Relaxed crystal structures

NiFe2TcO6 (R32), relaxed in r2SCAN+U:
{"group": "R32", "cell": {"a": 5.083, "c": 27.67}, "sites": [["Tc", "6c", 0, 0, 0.0496], ["Fe", "6c", 0, 0, 0.1971], ["Ni", "6c", 0, 0, 0.3], ["Fe", "6c", 0, 0, 0.4481], ["O", "9d", 0.7009, 0, 0], ["O", "9e", 0.6936, 0, 0.5], ["O", "18f", 0.3139, 0.0044, 0.2489]]}

Ni2Fe2Tc2O9 (P-3c1), relaxed in r2SCAN+U:
{"group": "P-3c1", "cell": {"a": 5.104, "c": 13.827}, "sites": [["Tc", "4c", 0, 0, 0.3492], ["Ni", "4d", "1/3", "2/3", 0.3159], ["Fe", "4d", "1/3", "2/3", 0.0201], ["O", "6f", 0.2987, 0, 0.25], ["O", "12g", 0.3518, 0.3296, 0.0817]]}

Ni2Fe5OsO12 (R32), relaxed in r2SCAN+U:
{"group": "R32", "cell": {"a": 5.073, "c": 55.101}, "sites": [["Os", "6c", 0, 0, 0.2268], ["Ni", "6c", 0, 0, 0.1], ["Ni", "6c", 0, 0, 0.2774], ["Fe", "6c", 0, 0, 0.0265], ["Fe", "6c", 0, 0, 0.1515], ["Fe", "6c", 0, 0, 0.3481], ["Fe", "6c", 0, 0, 0.3986], ["Fe", "6c", 0, 0, 0.4738], ["O", "9d", 0.3056, 0, 0], ["O", "9e", 0.3051, 0, 0.5], ["O", "18f", 0.6914, 0.0133, 0.1258], ["O", "18f", 0.2965, -0.0091, 0.2483], ["O", "18f", 0.7052, 0.0115, 0.3753]]}

Ni2Fe5RuO12 (R32), relaxed in r2SCAN+U:
{"group": "R32", "cell": {"a": 5.062, "c": 55.109}, "sites": [["Ru", "6c", 0, 0, 0.2274], ["Ni", "6c", 0, 0, 0.1009], ["Ni", "6c", 0, 0, 0.2771], ["Fe", "6c", 0, 0, 0.0266], ["Fe", "6c", 0, 0, 0.152], ["Fe", "6c", 0, 0, 0.3481], ["Fe", "6c", 0, 0, 0.3988], ["Fe", "6c", 0, 0, 0.4732], ["O", "9d", 0.3054, 0, 0], ["O", "9e", 0.3052, 0, 0.5], ["O", "18f", 0.6915, 0.0126, 0.1257], ["O", "18f", 0.299, -0.0061, 0.2487], ["O", "18f", 0.7047, 0.0103, 0.3754]]}
